Relaxed structures from a DFT study of the rock-salt TiN(001) / fcc Cu(111) junction

They can include metastable forms and reference structures, such as a clean host or a free molecule. Learned potentials proposed many of the starting structures, and made any amorphous part.

The stack (25 Cu, 15 N and 15 Ti atoms), relaxed in r2SCAN under constraints:
55
Lattice="4.3058 0 0 -2.1529 6.3347 0 0 0 33" pbc="T T F"
N 0 0 6.5
Ti 2.153 0 6.5
Ti 0 2.112 6.5
N 2.153 2.112 6.5
N 0 4.223 6.5
Ti 2.153 4.223 6.5
Ti 0 0 8.609
N 2.153 0 8.609
N 0 2.112 8.609
Ti 2.153 2.112 8.609
Ti 0 4.223 8.609
N 2.153 4.223 8.609
Ti 2.153 0.003 10.724
Ti 0 2.111 10.71
N 2.153 2.112 10.714
N 0 4.224 10.723
Ti 2.153 4.221 10.724
N -2.153 6.334 10.723
Ti 0 0.011 12.834
Ti 2.153 2.111 12.828
Ti 0 4.212 12.834
N 2.153 4.226 12.842
N 0 6.332 12.842
N 0 2.111 12.856
Ti 2.152 0.015 14.894
N 2.154 2.111 14.906
N 0.001 4.235 14.94
Ti 2.152 4.207 14.893
N 2.154 6.322 14.941
Ti -0.002 2.111 14.957
Cu 0.022 4.565 17.058
Cu 2.174 5.988 17.059
Cu 2.185 0.859 17.463
Cu 2.185 3.358 17.462
Cu 0.035 2.109 17.591
Cu 1.405 4.674 19.339
Cu -0.748 5.88 19.34
Cu 3.606 0.814 19.493
Cu 1.485 2.11 19.541
Cu -0.7 3.405 19.492
Cu 0.754 0.831 21.526
Cu 2.923 2.114 21.549
Cu 0.754 3.397 21.524
Cu -1.426 4.661 21.496
Cu 0.726 5.901 21.497
Cu 2.203 0.848 23.586
Cu 0.05 2.115 23.586
Cu 2.203 3.381 23.586
Cu 0.05 4.648 23.586
Cu 2.203 5.915 23.586
Cu 3.662 0.848 25.661
Cu 1.509 2.115 25.661
Cu -0.644 3.381 25.661
Cu 1.509 4.648 25.661
Cu -0.644 5.915 25.661

The stack (25 Cu, 15 N and 15 Ti atoms), relaxed in r2SCAN under constraints:
55
Lattice="4.3058 0 0 -2.1529 6.3347 0 0 0 33" pbc="T T F"
N 0 0 6.5
Ti 2.153 0 6.5
Ti 0 2.112 6.5
N 2.153 2.112 6.5
N 0 4.223 6.5
Ti 2.153 4.223 6.5
Ti 0 0 8.609
N 2.153 0 8.609
N 0 2.112 8.609
Ti 2.153 2.112 8.609
Ti 0 4.223 8.609
N 2.153 4.223 8.609
N 0 0 10.714
Ti 2.153 0 10.711
Ti 0 2.109 10.724
N 2.153 2.113 10.722
N 0 4.222 10.722
Ti 2.153 4.225 10.724
Ti 0 0 12.827
N 0 2.114 12.843
Ti 2.153 2.1 12.834
Ti 0 4.234 12.834
N 2.153 4.22 12.842
N 2.153 0 12.855
Ti -0.001 2.094 14.894
N 2.154 2.123 14.94
N 0.001 4.211 14.94
Ti 2.152 4.239 14.892
N -2.152 6.334 14.905
Ti 2.151 0 14.956
Cu 2.173 2.467 17.061
Cu 0.019 3.891 17.05
Cu 0.03 1.264 17.472
Cu 2.182 5.097 17.46
Cu 2.186 0.012 17.592
Cu -0.753 2.571 19.349
Cu 1.401 3.776 19.337
Cu 3.634 0.007 19.544
Cu 1.45 1.301 19.498
Cu -0.702 5.047 19.492
Cu 2.904 1.298 21.528
Cu 0.724 2.563 21.499
Cu 2.875 3.805 21.5
Cu 0.749 5.067 21.529
Cu 0.766 0.015 21.552
Cu 2.199 0.021 23.589
Cu 0.046 1.288 23.589
Cu 2.199 2.555 23.589
Cu 0.046 3.822 23.589
Cu 2.199 5.089 23.589
Cu 3.658 0.021 25.664
Cu 1.505 1.288 25.664
Cu -0.648 2.555 25.664
Cu 1.505 3.822 25.664
Cu -0.648 5.089 25.664

The stack (25 Cu, 15 N and 15 Ti atoms), relaxed in r2SCAN under constraints:
55
Lattice="4.3058 0 0 -2.1529 6.3347 0 0 0 33" pbc="T T F"
N 0 0 6.5
Ti 2.153 0 6.5
Ti 0 2.112 6.5
N 2.153 2.112 6.5
N 0 4.223 6.5
Ti 2.153 4.223 6.5
Ti 0 0 8.609
N 2.153 0 8.609
N 0 2.112 8.609
Ti 2.153 2.112 8.609
Ti 0 4.223 8.609
N 2.153 4.223 8.609
N 0 0.001 10.723
Ti 0 2.114 10.724
N 2.153 2.11 10.723
N 0 4.223 10.714
Ti 2.153 4.223 10.709
Ti 0 6.332 10.723
N 2.153 0.002 12.842
N 0 2.109 12.842
Ti 2.153 2.123 12.834
Ti 0 4.223 12.828
Ti 2.153 6.323 12.834
N 2.153 4.223 12.855
N -0.001 0.012 14.94
Ti 0.001 2.127 14.893
N 2.152 2.1 14.939
N -0.001 4.223 14.905
Ti 0.001 6.319 14.895
Ti 2.155 4.223 14.959
Cu -0.018 0.353 17.059
Cu 2.135 1.775 17.054
Cu -0.028 2.984 17.455
Cu -0.028 5.483 17.462
Cu 2.122 4.232 17.586
Cu 2.898 0.462 19.346
Cu 0.746 1.669 19.341
Cu 2.86 2.939 19.491
Cu 0.678 4.232 19.541
Cu -1.448 5.526 19.493
Cu 0.005 0.453 21.498
Cu 2.157 1.691 21.499
Cu 0.018 2.95 21.536
Cu 0.019 5.528 21.535
Cu 2.176 4.239 21.552
Cu 1.469 0.44 23.591
Cu 3.621 1.707 23.591
Cu 1.469 2.974 23.591
Cu -0.684 4.241 23.591
Cu 1.469 5.508 23.591
Cu 2.927 0.44 25.666
Cu 0.775 1.707 25.666
Cu 2.927 2.974 25.666
Cu 0.775 4.241 25.666
Cu -1.378 5.508 25.666

The stack (23 Cu, 15 N and 15 Ti atoms), relaxed in r2SCAN under constraints:
53
Lattice="4.3058 0 0 -2.1529 6.3347 0 0 0 33" pbc="T T F"
N 0 0 6.5
Ti 2.153 0 6.5
Ti 0 2.112 6.5
N 2.153 2.112 6.5
N 0 4.223 6.5
Ti 2.153 4.223 6.5
Ti 0 0 8.609
N 2.153 0 8.609
N 0 2.112 8.609
Ti 2.153 2.112 8.609
Ti 0 4.223 8.609
N 2.153 4.223 8.609
Ti 2.154 0.002 10.717
Ti 0.001 2.111 10.717
N 2.154 2.111 10.72
N 0 4.223 10.719
Ti 2.153 4.221 10.717
N -2.153 6.334 10.719
N 2.154 0 12.837
N 0.001 2.111 12.839
Ti 2.16 2.111 12.827
Ti -0.002 4.226 12.825
N 2.154 4.222 12.837
Ti 2.151 6.331 12.825
N 0.008 0.003 14.926
Ti 2.139 0.01 14.868
Ti 0.034 2.111 14.869
N 0.008 4.219 14.926
Ti 2.139 4.212 14.868
N 2.142 2.111 14.962
Cu -0.19 4.379 16.849
Cu 1.959 6.18 16.85
Cu 2.531 2.113 16.874
Cu 1.091 2.121 18.797
Cu 1.219 4.666 18.784
Cu -0.932 5.907 18.781
Cu 3.29 0.872 18.854
Cu -1.018 3.366 18.854
Cu 0.471 0.845 20.887
Cu 2.606 2.123 20.902
Cu 0.471 3.401 20.886
Cu 2.629 4.666 20.902
Cu 0.475 5.916 20.903
Cu 1.921 0.858 22.961
Cu -0.232 2.125 22.961
Cu 1.921 3.392 22.961
Cu -0.232 4.659 22.961
Cu 1.921 5.926 22.961
Cu 3.38 0.858 25.037
Cu 1.227 2.125 25.037
Cu -0.926 3.392 25.037
Cu 1.227 4.659 25.037
Cu -0.926 5.926 25.037

The stack (25 Cu, 15 N and 15 Ti atoms), relaxed in r2SCAN under constraints:
55
Lattice="4.3058 0 0 -2.1529 6.3347 0 0 0 33" pbc="T T F"
N 0 0 6.5
Ti 2.153 0 6.5
Ti 0 2.112 6.5
N 2.153 2.112 6.5
N 0 4.223 6.5
Ti 2.153 4.223 6.5
Ti 0 0 8.609
N 2.153 0 8.609
N 0 2.112 8.609
Ti 2.153 2.112 8.609
Ti 0 4.223 8.609
N 2.153 4.223 8.609
N 0 0 10.714
Ti 0 2.11 10.725
N 2.153 2.112 10.723
N 0 4.222 10.722
Ti 2.153 4.226 10.722
Ti 0 6.333 10.711
N 0.001 2.114 12.84
Ti 2.154 2.101 12.833
Ti 0.001 4.234 12.834
N 2.154 4.22 12.845
Ti -2.152 6.333 12.828
N 2.153 0 12.855
N 0.003 0.003 14.907
Ti 0 2.097 14.886
N 2.153 2.121 14.935
N 0.001 4.209 14.944
Ti 2.152 4.24 14.901
Ti -0.003 6.333 14.955
Cu 2.18 2.376 17.033
Cu 0.028 3.794 17.091
Cu 0.037 1.148 17.429
Cu 2.191 4.983 17.497
Cu 0.04 6.247 17.59
Cu -0.753 2.474 19.316
Cu 1.402 3.682 19.365
Cu 1.442 1.209 19.483
Cu -0.697 4.956 19.505
Cu 1.48 6.253 19.543
Cu 2.891 1.201 21.52
Cu 0.712 2.461 21.496
Cu 2.869 3.703 21.497
Cu 0.744 4.972 21.533
Cu -1.396 6.254 21.55
Cu 0.028 1.185 23.586
Cu 2.181 2.452 23.586
Cu 0.028 3.718 23.586
Cu 2.181 4.985 23.586
Cu 0.028 6.252 23.586
Cu 1.487 1.185 25.661
Cu -0.666 2.452 25.661
Cu 1.487 3.718 25.661
Cu -0.666 4.985 25.661
Cu 1.487 6.252 25.661

The stack (25 Cu, 15 N and 15 Ti atoms), relaxed in r2SCAN under constraints:
55
Lattice="4.3058 0 0 -2.1529 6.3347 0 0 0 33" pbc="T T F"
N 0 0 6.5
Ti 2.153 0 6.5
Ti 0 2.112 6.5
N 2.153 2.112 6.5
N 0 4.223 6.5
Ti 2.153 4.223 6.5
Ti 0 0 8.609
N 2.153 0 8.609
N 0 2.112 8.609
Ti 2.153 2.112 8.609
Ti 0 4.223 8.609
N 2.153 4.223 8.609
N 0.001 0 10.714
Ti 2.154 0 10.709
Ti 0.001 2.109 10.723
N 2.154 2.113 10.722
N 0.001 4.222 10.722
Ti 2.154 4.226 10.723
Ti 0.002 -0.001 12.827
N 0.002 2.114 12.841
Ti 2.155 2.1 12.834
Ti 0.002 4.235 12.834
N 2.154 4.221 12.843
N 2.155 0 12.855
N 0.002 0.001 14.904
Ti 0.004 2.095 14.891
N 2.154 2.122 14.937
N 0.002 4.21 14.94
Ti 2.156 4.24 14.896
Ti 2.154 0 14.958
Cu 2.146 2.434 17.051
Cu -0.008 3.856 17.06
Cu -0.016 1.22 17.452
Cu 2.137 5.051 17.476
Cu -0.017 6.31 17.588
Cu 0.758 2.546 19.335
Cu 2.911 3.75 19.362
Cu 2.871 1.273 19.493
Cu 0.716 5.023 19.502
Cu -1.463 6.316 19.543
Cu 0.028 1.275 21.537
Cu 2.166 2.533 21.502
Cu 0.016 3.771 21.506
Cu 2.182 5.033 21.542
Cu 0.032 6.322 21.557
Cu 1.47 1.255 23.595
Cu -0.683 2.522 23.595
Cu 1.47 3.789 23.595
Cu -0.683 5.056 23.595
Cu 1.47 6.323 23.595
Cu 2.929 1.255 25.67
Cu 0.776 2.522 25.67
Cu 2.929 3.789 25.67
Cu 0.776 5.056 25.67
Cu -1.377 6.323 25.67

The stack (26 Cu, 15 N and 15 Ti atoms), relaxed in r2SCAN under constraints:
56
Lattice="4.3058 0 0 -2.1529 6.3347 0 0 0 33" pbc="T T F"
N 0 0 6.5
Ti 2.153 0 6.5
Ti 0 2.112 6.5
N 2.153 2.112 6.5
N 0 4.223 6.5
Ti 2.153 4.223 6.5
Ti 0 0 8.609
N 2.153 0 8.609
N 0 2.112 8.609
Ti 2.153 2.112 8.609
Ti 0 4.223 8.609
N 2.153 4.223 8.609
Ti 2.153 -0.001 10.71
N 4.305 0 10.721
Ti 0 2.11 10.709
N 2.153 2.112 10.721
N 0 4.223 10.721
Ti 2.153 4.225 10.709
N 2.152 0 12.842
Ti 4.299 0 12.83
N 0 2.111 12.846
Ti 2.155 2.113 12.829
Ti 0.004 4.221 12.829
N 2.153 4.224 12.845
N 0.004 0 14.92
Ti 0.016 2.109 14.923
N 2.15 2.112 14.891
N -0.005 4.222 14.899
Ti 2.177 4.227 14.92
Ti -0.04 6.333 14.91
Cu 2.297 2.104 16.853
Cu 0.232 4.231 16.867
Cu 1.745 6.332 16.905
Cu 1.708 0.007 18
Cu 0.162 2.12 18.025
Cu 2.412 4.204 18.029
Cu 3.429 0.061 19.715
Cu 1.21 1.306 20.049
Cu 3.236 2.621 20.001
Cu 1.075 3.827 19.969
Cu -0.958 5.134 20.066
Cu -0.331 1.309 22.021
Cu 1.816 5.125 22.021
Cu 1.856 0.053 22.071
Cu 1.817 2.597 22.078
Cu -0.333 3.843 22.083
Cu 0.368 0.05 24.12
Cu 2.521 1.317 24.12
Cu 0.368 2.584 24.12
Cu 2.521 3.851 24.12
Cu 0.368 5.118 24.12
Cu 3.215 0.05 26.195
Cu 1.062 1.317 26.195
Cu 3.215 2.584 26.195
Cu 1.062 3.851 26.195
Cu -1.091 5.118 26.195

The stack (24 Cu, 15 N and 15 Ti atoms), relaxed in r2SCAN under constraints:
54
Lattice="4.3058 0 0 -2.1529 6.3347 0 0 0 33" pbc="T T F"
N 0 0 6.5
Ti 2.153 0 6.5
Ti 0 2.112 6.5
N 2.153 2.112 6.5
N 0 4.223 6.5
Ti 2.153 4.223 6.5
Ti 0 0 8.609
N 2.153 0 8.609
N 0 2.112 8.609
Ti 2.153 2.112 8.609
Ti 0 4.223 8.609
N 2.153 4.223 8.609
Ti 0 2.117 10.716
N 2.153 2.112 10.718
N 0 4.223 10.723
Ti 2.153 4.219 10.725
Ti 0 6.333 10.72
N 2.153 6.334 10.717
Ti 0 0 12.816
N 0 2.114 12.833
Ti 2.153 2.113 12.822
Ti 0 4.218 12.838
N 0 6.331 12.816
N 2.152 4.223 12.862
Ti 2.152 0.003 14.83
N 0 0 14.899
Ti -0.001 2.11 14.883
Ti 2.151 4.209 14.904
N 2.157 2.104 14.968
N -0.002 4.241 15.015
Cu 0.018 0.069 16.912
Cu 2.228 1.533 16.993
Cu -0.015 4.932 17.021
Cu 0.096 2.583 17.392
Cu 1.535 0.018 18.97
Cu 1.551 5.044 18.982
Cu 3.68 1.221 19.159
Cu 1.601 2.557 19.218
Cu -0.611 3.857 19.229
Cu 0.855 1.262 21.197
Cu 3.024 2.54 21.236
Cu 0.866 3.828 21.216
Cu -1.321 5.108 21.187
Cu 0.833 6.33 21.177
Cu 0.155 0.015 23.27
Cu 2.308 1.282 23.27
Cu 0.155 2.549 23.27
Cu 2.308 3.816 23.27
Cu 0.155 5.083 23.27
Cu 1.614 0.015 25.345
Cu 3.767 1.282 25.345
Cu 1.614 2.549 25.345
Cu -0.539 3.816 25.345
Cu 1.614 5.083 25.345

One of the parted halves (15 N and 15 Ti atoms), relaxed in r2SCAN with the first 12 atoms held:
30
Lattice="4.3058 0 0 -2.1529 6.3347 0 0 0 33" pbc="T T F"
N 0 0 6.5
Ti 2.153 0 6.5
Ti 0 2.112 6.5
N 2.153 2.112 6.5
N 0 4.223 6.5
Ti 2.153 4.223 6.5
Ti 0 0 8.609
N 2.153 0 8.609
N 0 2.112 8.609
Ti 2.153 2.112 8.609
Ti 0 4.223 8.609
N 2.153 4.223 8.609
Ti 2.152 0.001 10.741
N 4.305 0.001 10.714
Ti -0.001 2.113 10.741
N 2.152 2.112 10.714
N -0.001 4.224 10.714
Ti 2.152 4.223 10.741
N 2.151 0.002 12.836
Ti 4.305 0 12.827
N -0.002 2.112 12.836
Ti 2.152 2.114 12.827
Ti -0.001 4.224 12.827
N 2.151 4.224 12.836
Ti 2.151 0.001 14.823
Ti -0.002 2.113 14.823
Ti 2.151 4.225 14.824
N 4.303 0.002 14.99
N 2.151 2.112 14.991
N -0.002 4.224 14.991

One of the parted halves (25 Cu atoms), relaxed in r2SCAN with the first 10 atoms held:
25
Lattice="4.3058 0 0 -2.1529 6.3347 0 0 0 33" pbc="T T F"
Cu 2.203 0.848 23.586
Cu 0.05 2.115 23.586
Cu 2.203 3.381 23.586
Cu 0.05 4.648 23.586
Cu 2.203 5.915 23.586
Cu 3.662 0.848 25.661
Cu 1.509 2.115 25.661
Cu -0.644 3.381 25.661
Cu 1.509 4.648 25.661
Cu -0.644 5.915 25.661
Cu 2.133 0.839 17.392
Cu -0.02 2.106 17.392
Cu 2.131 3.373 17.392
Cu -0.022 4.64 17.391
Cu 2.132 5.907 17.392
Cu 3.59 0.841 19.446
Cu 1.438 2.108 19.446
Cu -0.716 3.375 19.446
Cu 1.436 4.641 19.447
Cu -0.717 5.908 19.446
Cu 0.744 0.844 21.516
Cu 2.897 2.111 21.516
Cu 0.745 3.378 21.517
Cu -1.408 4.645 21.516
Cu 0.744 5.912 21.516
